Relaxed point defects in SiC (P63mc)

Each is one defect in a periodic cell, named by the atoms that it adds and removes. Nearby atoms may have rearranged, and its site needn't be the most stable one. Unless it was free, the lattice is the bulk crystal's, which may come from another functional.

Ru in place of one Si atom (C54RuSi53, charge +2, atomic moments summing to 1.7 μB), relaxed in r2SCAN:
108
Lattice="9.2355 0 0 4.6178 7.9982 0 0 0 15.1064" pbc="T T T"
C 3.085 1.773 0.62
C 6.155 1.774 0.62
C 9.239 1.77 0.568
C 4.619 4.441 0.623
C 7.697 4.443 0.623
C 10.778 4.444 0.624
C 6.163 7.102 0.622
C 9.238 7.106 0.626
C 12.312 7.102 0.624
Si 3.122 1.811 2.488
Si 6.117 1.814 2.49
Ru 9.247 1.764 2.518
Si 4.614 4.449 2.505
Si 7.651 4.461 2.494
Si 10.811 4.468 2.496
Si 6.157 7.059 2.491
Si 9.237 7.108 2.503
Si 12.309 7.065 2.495
C 4.618 0.884 3.15
C 3.077 3.564 3.145
C 6.146 3.565 3.147
C 4.613 6.226 3.144
C 7.703 6.224 3.149
C 10.765 6.226 3.149
C 1.611 0.857 3.169
C 7.63 0.877 3.167
C 9.222 3.607 3.169
Si 4.614 0.901 5.047
Si 3.078 3.566 5.043
Si 6.144 3.567 5.044
Si 4.613 6.224 5.043
Si 7.688 6.224 5.044
Si 10.774 6.225 5.042
Si 1.541 0.894 5.101
Si 7.688 0.901 5.099
Si 9.227 3.56 5.098
C 3.08 0.005 5.663
C 6.145 0.005 5.658
C 9.228 0.009 5.663
C 4.609 2.678 5.658
C 7.682 2.681 5.667
C 10.771 2.679 5.664
C 6.149 5.344 5.658
C 9.229 5.348 5.656
C 12.307 5.343 5.657
Si 3.077 0.004 7.568
Si 6.153 0.004 7.566
Si 9.231 0.003 7.57
Si 4.613 2.674 7.558
Si 7.687 2.675 7.572
Si 10.774 2.674 7.571
Si 6.152 5.338 7.558
Si 9.232 5.339 7.566
Si 12.31 5.338 7.557
C 1.538 0.891 8.182
C 4.617 0.893 8.18
C 7.693 0.892 8.182
C 3.078 3.559 8.181
C 6.152 3.56 8.182
C 9.233 3.558 8.182
C 4.615 6.223 8.181
C 7.694 6.222 8.181
C 10.773 6.223 8.181
Si 1.54 0.887 10.071
Si 4.619 0.887 10.07
Si 7.696 0.887 10.071
Si 3.08 3.555 10.069
Si 6.156 3.555 10.07
Si 9.236 3.555 10.071
Si 4.618 6.219 10.069
Si 7.698 6.219 10.07
Si 10.775 6.22 10.07
C 3.081 1.773 10.692
C 6.161 1.774 10.692
C 9.238 1.773 10.692
C 4.62 4.44 10.691
C 7.699 4.438 10.692
C 10.778 4.439 10.693
C 6.159 7.106 10.692
C 9.238 7.105 10.693
C 12.317 7.105 10.693
Si 3.088 1.765 12.571
Si 6.157 1.765 12.57
Si 9.24 1.77 12.569
Si 4.623 4.436 12.57
Si 7.703 4.443 12.571
Si 10.778 4.443 12.572
Si 6.168 7.1 12.572
Si 9.24 7.103 12.574
Si 12.312 7.101 12.572
C 1.546 2.657 13.199
C 4.625 2.656 13.202
C 7.703 2.656 13.198
C 3.086 5.321 13.202
C 6.164 5.32 13.202
C 9.242 5.322 13.206
C 4.624 7.988 13.2
C 7.704 7.987 13.206
C 10.781 7.987 13.206
Si 1.588 2.687 15.071
Si 4.621 2.667 15.078
Si 7.657 2.685 15.068
Si 3.086 5.323 15.079
Si 6.156 5.323 15.079
Si 9.239 5.331 15.086
Si 4.621 7.938 15.073
Si 7.706 7.988 15.085
Si 10.774 7.989 15.086

Ru in place of one Si atom (C54RuSi53, charge -4), loosely relaxed in r2SCAN:
108
Lattice="9.2355 0 0 4.6178 7.9982 0 0 0 15.1064" pbc="T T T"
Si 9.236 0.005 0.013
Si 4.624 2.645 0.005
Si 6.168 5.325 -0.001
Si 9.246 5.319 0.001
Si 7.698 7.986 0.008
Si 10.787 7.984 0.005
C 9.233 1.807 0.451
C 3.076 1.773 0.628
C 6.165 1.771 0.624
C 4.625 4.433 0.625
C 7.697 4.447 0.614
C 10.791 4.453 0.614
C 6.156 7.103 0.632
C 9.239 7.103 0.631
C 12.321 7.096 0.626
Si 3.055 1.781 2.528
Si 6.177 1.761 2.52
Ru 9.243 1.767 2.509
Si 4.627 4.437 2.525
Si 7.726 4.452 2.507
Si 10.769 4.453 2.507
Si 6.141 7.117 2.535
Si 9.243 7.097 2.523
Si 12.328 7.11 2.526
C 4.616 0.896 3.145
C 3.083 3.57 3.137
C 6.174 3.558 3.13
C 4.619 6.205 3.149
C 7.692 6.228 3.141
C 10.781 6.227 3.136
C 1.633 0.81 3.233
C 7.603 0.783 3.207
C 9.264 3.708 3.161
Si 1.539 0.899 5.045
Si 4.615 0.904 5.034
Si 7.701 0.893 5.028
Si 3.075 3.575 5.019
Si 6.166 3.571 5.018
Si 9.243 3.581 5.011
Si 4.618 6.24 5.024
Si 7.695 6.249 5.025
Si 10.774 6.25 5.018
C 3.086 0.022 5.693
C 6.143 0.025 5.688
C 9.232 0.014 5.681
C 4.617 2.691 5.657
C 7.7 2.691 5.661
C 10.773 2.696 5.669
C 6.157 5.354 5.659
C 9.232 5.376 5.679
C 12.308 5.359 5.66
Si 7.703 2.678 7.549
Si 3.083 0.008 7.565
Si 6.154 0.009 7.563
Si 9.237 0.007 7.558
Si 4.617 2.674 7.553
Si 10.774 2.68 7.551
Si 6.158 5.342 7.553
Si 12.314 5.343 7.553
Si 9.237 5.351 7.554
C 1.543 0.896 8.19
C 4.62 0.892 8.197
C 7.7 0.896 8.187
C 3.085 3.558 8.185
C 6.158 3.556 8.182
C 9.239 3.565 8.186
C 4.621 6.222 8.19
C 7.695 6.222 8.192
C 10.781 6.225 8.189
Si 1.546 0.88 10.072
Si 4.627 0.874 10.077
Si 7.7 0.88 10.07
Si 3.085 3.543 10.071
Si 6.166 3.54 10.072
Si 9.24 3.544 10.067
Si 4.624 6.21 10.074
Si 7.704 6.207 10.073
Si 10.78 6.21 10.069
C 3.092 1.758 10.694
C 6.161 1.756 10.693
C 9.243 1.758 10.7
C 4.627 4.426 10.696
C 7.703 4.427 10.691
C 10.784 4.426 10.691
C 6.168 7.094 10.693
C 9.243 7.088 10.7
C 12.32 7.092 10.694
Si 3.092 1.755 12.576
Si 6.162 1.757 12.572
Si 9.246 1.751 12.595
Si 4.63 4.417 12.579
Si 7.7 4.42 12.572
Si 10.791 4.415 12.575
Si 6.163 7.082 12.578
Si 9.245 7.084 12.584
Si 12.332 7.082 12.578
C 1.567 2.642 13.186
C 4.629 2.637 13.211
C 7.693 2.645 13.181
C 3.094 5.3 13.203
C 6.168 5.302 13.208
C 9.249 5.298 13.205
C 4.631 7.949 13.197
C 7.706 7.968 13.212
C 10.791 7.969 13.209
Si 7.706 2.667 15.084
Si 10.77 2.67 15.101
Si 3.084 5.325 15.102

Ru in place of one Si atom (C54RuSi53, charge -3, atomic moments summing to 0.7 μB), loosely relaxed in r2SCAN:
108
Lattice="9.2355 0 0 4.6178 7.9982 0 0 0 15.1064" pbc="T T T"
Ru 9.234 0.012 0.017
Si 4.63 2.646 0
Si 3.08 5.32 0.001
Si 6.16 5.325 0.006
Si 9.247 5.31 0.002
Si 7.693 7.981 0.002
C 3.083 1.775 0.62
C 6.173 1.768 0.617
C 4.621 4.424 0.622
C 7.697 4.442 0.63
C 10.784 4.439 0.624
C 9.238 7.098 0.634
C 9.262 1.939 0.676
C 6.249 7.029 0.695
C 12.225 7.002 0.68
Si 3.074 1.784 2.506
Si 6.166 1.782 2.504
Si 9.244 1.78 2.504
Si 4.616 4.455 2.504
Si 7.698 4.458 2.515
Si 10.771 4.455 2.505
Si 6.147 7.116 2.513
Si 9.234 7.112 2.525
Si 12.328 7.111 2.503
C 4.618 0.905 3.139
C 3.073 3.569 3.139
C 6.156 3.567 3.139
C 1.544 0.904 3.156
C 7.695 0.902 3.151
C 9.231 3.577 3.17
C 4.616 6.221 3.16
C 7.702 6.235 3.169
C 10.765 6.236 3.167
Si 1.538 0.905 5.023
Si 4.613 0.902 5.019
Si 7.689 0.905 5.02
Si 3.07 3.57 5.019
Si 6.154 3.57 5.019
Si 9.228 3.577 5.032
Si 4.613 6.229 5.024
Si 7.7 6.233 5.031
Si 10.761 6.235 5.029
C 3.072 0.019 5.663
C 6.149 0.019 5.661
C 9.229 0.016 5.658
C 4.609 2.685 5.658
C 7.687 2.684 5.662
C 10.767 2.686 5.662
C 6.151 5.349 5.664
C 12.304 5.349 5.663
C 9.228 5.352 5.674
Si 9.23 0.016 7.549
Si 9.233 5.348 7.549
Si 3.075 0.016 7.552
Si 6.153 0.015 7.55
Si 4.613 2.682 7.551
Si 7.694 2.682 7.551
Si 10.769 2.684 7.551
Si 6.155 5.347 7.553
Si 12.306 5.348 7.551
C 1.538 0.903 8.179
C 4.616 0.901 8.183
C 7.693 0.901 8.177
C 3.076 3.567 8.183
C 6.155 3.566 8.182
C 9.232 3.573 8.174
C 4.615 6.232 8.178
C 7.699 6.232 8.176
C 10.767 6.232 8.175
Si 1.536 0.888 10.071
Si 4.618 0.89 10.073
Si 7.699 0.888 10.068
Si 3.078 3.556 10.074
Si 6.158 3.556 10.073
Si 9.232 3.56 10.057
Si 4.617 6.224 10.072
Si 7.699 6.22 10.062
Si 10.768 6.221 10.058
C 3.08 1.771 10.693
C 6.161 1.772 10.693
C 9.238 1.793 10.665
C 4.62 4.437 10.692
C 7.7 4.441 10.689
C 10.773 4.442 10.684
C 6.172 7.095 10.669
C 9.236 7.105 10.693
C 12.299 7.095 10.664
Si 9.246 1.742 12.57
Si 3.075 1.754 12.59
Si 6.174 1.753 12.589
Si 4.623 4.429 12.59
Si 7.7 4.423 12.587
Si 10.785 4.421 12.58
Si 6.143 7.094 12.571
Si 9.24 7.089 12.593
Si 12.339 7.089 12.569
C 4.623 7.973 13.033
C 1.546 2.645 13.201
C 4.629 2.634 13.204
C 7.711 2.642 13.203
C 3.085 5.3 13.203
C 6.167 5.304 13.21
C 9.245 5.304 13.206
C 7.7 7.967 13.21
C 10.789 7.965 13.206
Si 7.727 2.669 15.103
Si 10.769 2.672 15.104
Si 10.789 7.969 15.104

Ru in place of one Si atom (C54RuSi53, charge -1, atomic moments summing to 0.5 μB), relaxed in r2SCAN:
108
Lattice="9.2355 0 0 4.6178 7.9982 0 0 0 15.1064" pbc="T T T"
Si 7.696 7.997 0.003
Si 10.783 7.995 0.004
C 9.241 1.804 0.49
C 3.079 1.781 0.623
C 6.163 1.781 0.625
C 4.621 4.442 0.623
C 7.694 4.452 0.617
C 10.782 4.455 0.615
C 6.155 7.109 0.629
C 9.236 7.111 0.628
C 12.318 7.108 0.631
Si 3.071 1.781 2.515
Si 6.159 1.773 2.518
Ru 9.232 1.778 2.512
Si 4.616 4.437 2.517
Si 7.698 4.457 2.508
Si 10.77 4.457 2.507
Si 6.151 7.096 2.524
Si 9.237 7.102 2.52
Si 12.31 7.096 2.53
C 4.613 0.89 3.145
C 3.072 3.562 3.137
C 6.158 3.558 3.135
C 4.613 6.208 3.146
C 7.692 6.225 3.143
C 10.772 6.222 3.141
C 1.615 0.817 3.199
C 7.61 0.805 3.202
C 9.241 3.687 3.159
Si 1.539 0.878 5.049
Si 4.612 0.891 5.032
Si 7.684 0.877 5.047
Si 3.069 3.558 5.022
Si 6.157 3.557 5.021
Si 9.229 3.571 5.029
Si 4.612 6.224 5.026
Si 7.692 6.229 5.026
Si 10.768 6.231 5.023
C 3.081 0.004 5.679
C 6.136 0.004 5.68
C 9.227 0.001 5.672
C 4.61 2.676 5.653
C 7.69 2.672 5.659
C 10.764 2.673 5.658
C 6.151 5.34 5.655
C 12.303 5.341 5.656
C 9.229 5.352 5.669
Si 4.613 2.671 7.543
Si 7.693 2.671 7.544
Si 10.769 2.671 7.545
Si 6.154 5.337 7.544
Si 12.308 5.338 7.545
Si 3.079 0.004 7.555
Si 6.147 0.003 7.556
Si 9.23 0.002 7.553
Si 9.232 5.34 7.55
C 1.538 0.891 8.184
C 4.615 0.894 8.19
C 7.693 0.891 8.185
C 3.076 3.557 8.18
C 6.154 3.557 8.179
C 9.233 3.557 8.181
C 4.616 6.219 8.184
C 7.693 6.222 8.186
C 10.773 6.222 8.188
Si 1.539 0.888 10.069
Si 4.619 0.887 10.069
Si 7.698 0.888 10.068
Si 3.078 3.553 10.066
Si 6.159 3.553 10.065
Si 9.237 3.553 10.066
Si 4.618 6.22 10.068
Si 7.698 6.22 10.067
Si 10.776 6.22 10.068
C 3.084 1.772 10.691
C 6.158 1.772 10.692
C 9.239 1.774 10.695
C 4.621 4.438 10.692
C 7.7 4.442 10.69
C 10.777 4.442 10.691
C 6.162 7.105 10.693
C 9.239 7.106 10.698
C 12.316 7.105 10.694
Si 3.086 1.772 12.579
Si 6.161 1.771 12.579
Si 9.243 1.774 12.588
Si 4.624 4.437 12.582
Si 7.7 4.439 12.578
Si 10.783 4.438 12.58
Si 6.161 7.103 12.582
Si 9.241 7.104 12.588
Si 12.321 7.102 12.583
C 1.56 2.663 13.186
C 4.626 2.655 13.206
C 7.694 2.662 13.184
C 3.089 5.323 13.204
C 6.164 5.323 13.204
C 9.244 5.321 13.204
C 4.625 7.982 13.194
C 7.702 7.989 13.209
C 10.784 7.989 13.21
Si 1.548 2.679 15.089
Si 4.623 2.659 15.105
Si 7.697 2.677 15.082
Si 3.082 5.334 15.101
Si 6.161 5.333 15.101
Si 9.241 5.329 15.104
Si 4.62 7.997 15.1

Ru in place of one Si atom (C54RuSi53, charge +1, atomic moments summing to 0.9 μB), relaxed in r2SCAN:
108
Lattice="9.2355 0 0 4.6178 7.9982 0 0 0 15.1064" pbc="T T T"
C 9.254 1.757 0.548
C 3.089 1.777 0.626
C 6.161 1.776 0.627
C 4.62 4.44 0.632
C 7.7 4.437 0.631
C 10.776 4.441 0.635
C 6.163 7.097 0.629
C 9.238 7.107 0.634
C 12.314 7.103 0.635
Si 3.113 1.804 2.503
Si 6.127 1.806 2.505
Ru 9.246 1.769 2.52
Si 4.611 4.451 2.517
Si 7.666 4.459 2.509
Si 10.791 4.462 2.515
Si 6.16 7.072 2.507
Si 9.235 7.111 2.516
Si 12.307 7.087 2.515
C 6.143 3.569 3.15
C 1.621 0.85 3.167
C 4.618 0.888 3.155
C 7.617 0.88 3.192
C 3.073 3.566 3.15
C 9.211 3.626 3.197
C 4.611 6.23 3.15
C 7.701 6.224 3.155
C 10.765 6.229 3.157
Si 4.613 0.899 5.049
Si 3.074 3.564 5.044
Si 6.148 3.565 5.044
Si 4.612 6.227 5.044
Si 7.69 6.226 5.047
Si 10.77 6.228 5.048
Si 1.539 0.893 5.081
Si 7.684 0.896 5.088
Si 9.227 3.567 5.089
C 3.077 0.007 5.672
C 6.141 0.005 5.675
C 9.228 0.011 5.669
C 4.609 2.678 5.665
C 7.683 2.68 5.678
C 10.769 2.677 5.67
C 6.149 5.344 5.665
C 12.306 5.344 5.665
C 9.229 5.353 5.675
Si 3.076 0.005 7.57
Si 6.151 0.004 7.571
Si 9.232 0.004 7.569
Si 4.614 2.673 7.562
Si 7.688 2.674 7.572
Si 10.773 2.672 7.569
Si 6.153 5.338 7.562
Si 9.232 5.341 7.571
Si 12.31 5.339 7.562
C 1.538 0.891 8.19
C 4.616 0.893 8.191
C 7.694 0.891 8.191
C 3.077 3.559 8.189
C 6.153 3.559 8.191
C 9.234 3.558 8.19
C 4.616 6.223 8.189
C 7.694 6.223 8.192
C 10.774 6.223 8.193
Si 1.542 0.886 10.078
Si 4.62 0.887 10.078
Si 7.698 0.886 10.078
Si 3.081 3.554 10.076
Si 6.157 3.554 10.078
Si 9.238 3.553 10.078
Si 4.619 6.219 10.076
Si 7.698 6.219 10.078
Si 10.776 6.219 10.078
C 3.083 1.772 10.7
C 6.162 1.772 10.701
C 9.24 1.772 10.7
C 4.621 4.439 10.702
C 7.701 4.438 10.701
C 10.779 4.439 10.701
C 6.162 7.103 10.7
C 9.24 7.104 10.703
C 12.318 7.103 10.701
Si 3.09 1.767 12.581
Si 6.161 1.766 12.583
Si 9.244 1.767 12.582
Si 4.624 4.435 12.584
Si 7.705 4.438 12.583
Si 10.781 4.44 12.582
Si 6.168 7.097 12.581
Si 9.242 7.102 12.587
Si 12.317 7.097 12.582
C 1.552 2.657 13.2
C 4.629 2.655 13.21
C 7.707 2.654 13.204
C 3.087 5.319 13.215
C 6.167 5.318 13.212
C 9.245 5.32 13.215
C 4.627 7.979 13.2
C 7.705 7.986 13.214
C 10.784 7.986 13.215
Si 1.576 2.678 15.081
Si 4.626 2.664 15.093
Si 7.681 2.672 15.085
Si 3.084 5.324 15.1
Si 6.162 5.32 15.095
Si 9.24 5.328 15.101
Si 4.623 7.95 15.081
Si 7.703 7.991 15.101
Si 10.778 7.991 15.102

Mo in place of one Si atom (C54MoSi53, atomic moments summing to 1.8 μB), loosely relaxed in r2SCAN:
108
Lattice="9.2355 0 0 4.6178 7.9982 0 0 0 15.1064" pbc="T T T"
Si 1.578 2.676 0.018
Si 4.621 2.656 0
Si 7.664 2.68 0.024
Si 9.241 5.324 0
Si 4.625 7.955 0.015
Si 7.702 7.991 -0.001
Si 10.781 7.991 0
C 3.09 1.767 0.645
C 6.149 1.768 0.646
C 9.237 1.775 0.586
C 4.621 4.44 0.625
C 10.779 4.449 0.64
C 7.698 4.451 0.644
C 6.169 7.102 0.643
C 9.239 7.105 0.629
C 12.31 7.101 0.641
Si 3.082 1.776 2.524
Si 6.153 1.775 2.524
Si 9.235 1.779 2.503
Si 4.618 4.444 2.515
Si 7.695 4.449 2.524
Si 10.776 4.448 2.521
Si 6.161 7.108 2.523
Si 9.236 7.11 2.518
Si 12.311 7.107 2.521
C 1.534 0.894 3.137
C 4.615 0.891 3.149
C 7.696 0.893 3.137
C 3.077 3.559 3.143
C 6.154 3.559 3.143
C 9.234 3.557 3.136
C 4.616 6.223 3.142
C 7.696 6.226 3.148
C 10.772 6.225 3.147
Si 1.534 0.896 5.026
Si 4.613 0.895 5.03
Si 7.692 0.896 5.026
Si 3.076 3.562 5.03
Si 6.152 3.562 5.03
Si 9.231 3.561 5.026
Si 4.614 6.226 5.029
Si 7.692 6.229 5.03
Si 10.77 6.228 5.03
C 3.071 0.011 5.648
C 6.15 0.011 5.648
C 9.228 0.01 5.648
C 7.689 2.677 5.649
C 10.768 2.678 5.648
C 9.229 5.343 5.648
C 4.611 2.676 5.655
C 6.15 5.343 5.655
C 12.307 5.343 5.655
Si 3.076 0.005 7.537
Si 6.151 0.004 7.537
Si 9.232 0.005 7.539
Si 4.614 2.672 7.547
Si 7.692 2.672 7.541
Si 10.772 2.673 7.54
Si 6.154 5.338 7.547
Si 9.232 5.342 7.538
Si 12.311 5.338 7.547
C 1.543 0.888 8.158
C 4.616 0.889 8.173
C 7.688 0.887 8.158
C 3.077 3.557 8.179
C 6.155 3.558 8.179
C 9.234 3.567 8.158
C 4.616 6.224 8.179
C 7.696 6.226 8.174
C 10.773 6.225 8.175
Si 1.546 0.884 10.044
Si 7.689 0.883 10.044
Si 9.237 3.565 10.044
Si 4.618 0.885 10.058
Si 3.079 3.553 10.066
Si 6.158 3.553 10.066
Si 4.619 6.221 10.066
Si 7.698 6.222 10.059
Si 10.776 6.22 10.061
C 9.237 1.775 10.583
C 3.083 1.77 10.689
C 6.157 1.77 10.688
C 4.621 4.439 10.696
C 7.7 4.444 10.69
C 10.778 4.442 10.692
C 6.163 7.107 10.691
C 9.239 7.105 10.693
C 12.316 7.105 10.692
Si 3.107 1.765 12.575
Si 6.13 1.766 12.572
Si 4.622 4.439 12.585
Si 7.684 4.466 12.575
Si 10.801 4.458 12.579
Si 6.173 7.085 12.578
Si 9.243 7.101 12.583
Si 12.314 7.077 12.581
Mo 9.225 1.79 12.657
C 4.622 2.657 13.213
C 3.086 5.324 13.211
C 6.162 5.326 13.212
C 9.244 5.316 13.209
C 7.707 7.984 13.209
C 10.785 7.987 13.21
C 1.685 2.728 13.262
C 7.555 2.74 13.266
C 4.63 7.838 13.262
Si 3.083 5.326 15.102
Si 6.163 5.328 15.105

Mo in place of one Si atom (C54MoSi53, charge -2, atomic moments summing to 1.9 μB), relaxed in r2SCAN:
108
Lattice="9.2355 0 0 4.6178 7.9982 0 0 0 15.1064" pbc="T T T"
Si 1.569 2.675 0.013
Si 7.67 2.675 0.022
Si 9.238 5.325 0.003
Si 4.62 7.954 0.003
Si 10.778 7.989 -0.001
C 3.087 1.766 0.645
C 6.149 1.766 0.648
C 9.236 1.77 0.601
C 4.62 4.436 0.625
C 7.698 4.45 0.649
C 10.775 4.448 0.645
C 6.167 7.098 0.642
C 9.235 7.106 0.634
C 12.306 7.098 0.64
Si 3.08 1.784 2.521
Si 6.154 1.782 2.521
Si 9.235 1.785 2.503
Si 4.617 4.452 2.51
Si 7.698 4.457 2.522
Si 10.773 4.457 2.52
Si 6.159 7.116 2.519
Si 9.236 7.118 2.517
Si 12.309 7.116 2.517
C 1.535 0.903 3.139
C 7.696 0.902 3.14
C 3.077 3.57 3.143
C 6.154 3.57 3.145
C 9.234 3.566 3.14
C 4.615 6.234 3.141
C 7.695 6.237 3.15
C 10.772 6.236 3.149
C 4.615 0.902 3.151
Si 1.533 0.908 5.026
Si 4.611 0.909 5.03
Si 7.692 0.909 5.026
Si 3.074 3.575 5.029
Si 6.15 3.576 5.03
Si 9.23 3.574 5.026
Si 4.613 6.24 5.029
Si 7.69 6.242 5.029
Si 10.769 6.241 5.028
C 3.071 0.023 5.649
C 6.147 0.024 5.647
C 7.687 2.691 5.65
C 9.227 5.358 5.647
C 9.227 0.023 5.652
C 4.61 2.691 5.658
C 10.767 2.691 5.651
C 6.149 5.357 5.658
C 12.306 5.357 5.658
Si 3.082 0.008 7.54
Si 6.145 0.01 7.538
Si 9.23 0.011 7.55
Si 7.69 2.679 7.546
Si 10.77 2.678 7.548
Si 9.229 5.348 7.539
Si 4.615 2.675 7.555
Si 6.155 5.343 7.556
Si 12.308 5.344 7.557
C 1.549 0.888 8.149
C 4.615 0.892 8.176
C 7.68 0.889 8.155
C 3.075 3.559 8.178
C 6.155 3.559 8.18
C 9.232 3.574 8.16
C 4.615 6.226 8.178
C 7.697 6.228 8.175
C 10.769 6.229 8.174
Si 1.546 0.87 10.037
Si 4.619 0.883 10.066
Si 7.701 0.866 10.051
Si 3.079 3.549 10.07
Si 6.16 3.548 10.071
Si 9.245 3.545 10.065
Si 4.619 6.213 10.071
Si 7.695 6.212 10.065
Si 10.785 6.208 10.067
C 9.245 1.747 10.531
C 3.083 1.761 10.69
C 6.165 1.761 10.69
C 4.624 4.43 10.696
C 7.704 4.43 10.69
C 10.781 4.433 10.692
C 6.167 7.092 10.688
C 9.241 7.095 10.691
C 12.315 7.089 10.689
Si 3.097 1.761 12.578
Si 6.153 1.754 12.579
Mo 9.235 1.761 12.597
Si 4.622 4.435 12.585
Si 7.707 4.436 12.58
Si 10.782 4.434 12.582
Si 6.167 7.073 12.575
Si 9.242 7.092 12.584
Si 12.317 7.075 12.576
C 4.626 2.642 13.208
C 3.081 5.311 13.203
C 6.173 5.312 13.203
C 9.245 5.318 13.219
C 7.705 7.975 13.207
C 10.782 7.973 13.211
C 1.685 2.736 13.276
C 7.566 2.734 13.281
C 4.623 7.801 13.265
Si 4.621 2.651 15.1
Si 3.08 5.322 15.091
Si 6.165 5.323 15.094
Si 7.7 7.988 15.102

Mo in place of one Si atom (C54MoSi53, charge -1, atomic moments summing to 2.1 μB), loosely relaxed in r2SCAN:
108
Lattice="9.2355 0 0 4.6178 7.9982 0 0 0 15.1064" pbc="T T T"
Si 1.572 2.678 0.01
Si 7.669 2.679 0.018
Si 4.621 7.955 0.004
C 3.088 1.768 0.645
C 6.149 1.768 0.647
C 9.237 1.773 0.597
C 4.62 4.44 0.623
C 7.699 4.452 0.648
C 10.776 4.451 0.644
C 6.168 7.102 0.643
C 9.236 7.108 0.632
C 12.307 7.101 0.641
Si 3.081 1.778 2.521
Si 6.152 1.778 2.522
Si 9.234 1.779 2.502
Si 4.617 4.446 2.51
Si 7.695 4.452 2.522
Si 10.775 4.451 2.52
Si 6.159 7.11 2.519
Si 9.235 7.113 2.516
Si 12.31 7.11 2.518
C 1.534 0.896 3.139
C 7.695 0.895 3.139
C 3.077 3.562 3.144
C 6.153 3.562 3.145
C 9.233 3.56 3.138
C 4.615 6.226 3.143
C 10.771 6.229 3.148
C 4.614 0.895 3.151
C 7.695 6.23 3.15
Si 1.532 0.902 5.029
Si 4.612 0.9 5.032
Si 7.693 0.901 5.029
Si 3.074 3.568 5.032
Si 6.151 3.568 5.033
Si 9.23 3.566 5.028
Si 4.613 6.232 5.032
Si 7.691 6.234 5.031
Si 10.769 6.233 5.031
C 3.071 0.016 5.648
C 6.149 0.016 5.647
C 9.228 5.349 5.647
C 9.227 0.015 5.652
C 4.61 2.682 5.658
C 7.688 2.683 5.651
C 10.767 2.684 5.651
C 6.149 5.349 5.658
C 12.306 5.348 5.658
Si 3.08 0.005 7.54
Si 6.148 0.007 7.539
Si 9.231 0.008 7.549
Si 7.692 2.675 7.547
Si 10.77 2.675 7.548
Si 9.231 5.344 7.54
Si 4.615 2.673 7.554
Si 6.155 5.34 7.555
Si 12.309 5.34 7.556
C 1.548 0.887 8.151
C 4.616 0.89 8.175
C 7.683 0.887 8.156
C 3.076 3.557 8.179
C 6.156 3.558 8.18
C 9.233 3.572 8.161
C 4.616 6.225 8.179
C 7.697 6.227 8.174
C 10.77 6.227 8.174
Si 1.546 0.876 10.039
Si 4.619 0.884 10.064
Si 7.699 0.873 10.051
Si 3.079 3.551 10.07
Si 6.16 3.551 10.071
Si 9.243 3.551 10.062
Si 4.619 6.217 10.071
Si 7.697 6.215 10.064
Si 10.782 6.213 10.065
C 9.244 1.757 10.547
C 3.083 1.765 10.689
C 6.162 1.765 10.688
C 4.623 4.435 10.696
C 7.702 4.436 10.69
C 10.781 4.438 10.692
C 6.166 7.098 10.689
C 9.241 7.099 10.69
C 12.314 7.095 10.69
Si 3.101 1.767 12.578
Si 6.147 1.762 12.576
Mo 9.233 1.773 12.615
Si 4.622 4.441 12.585
Si 7.701 4.448 12.579
Si 10.786 4.445 12.581
Si 6.168 7.081 12.577
Si 9.242 7.1 12.583
Si 12.316 7.082 12.578
C 4.625 2.653 13.208
C 3.081 5.321 13.204
C 6.17 5.322 13.205
C 9.244 5.325 13.215
C 7.705 7.983 13.206
C 10.782 7.982 13.21
C 1.689 2.742 13.271
C 7.56 2.742 13.275
C 4.624 7.814 13.264
Si 4.621 2.655 15.098
Si 3.08 5.326 15.09
Si 6.164 5.328 15.094
Si 9.24 5.327 15.104
Si 7.699 7.992 15.1
Si 10.779 7.991 15.102
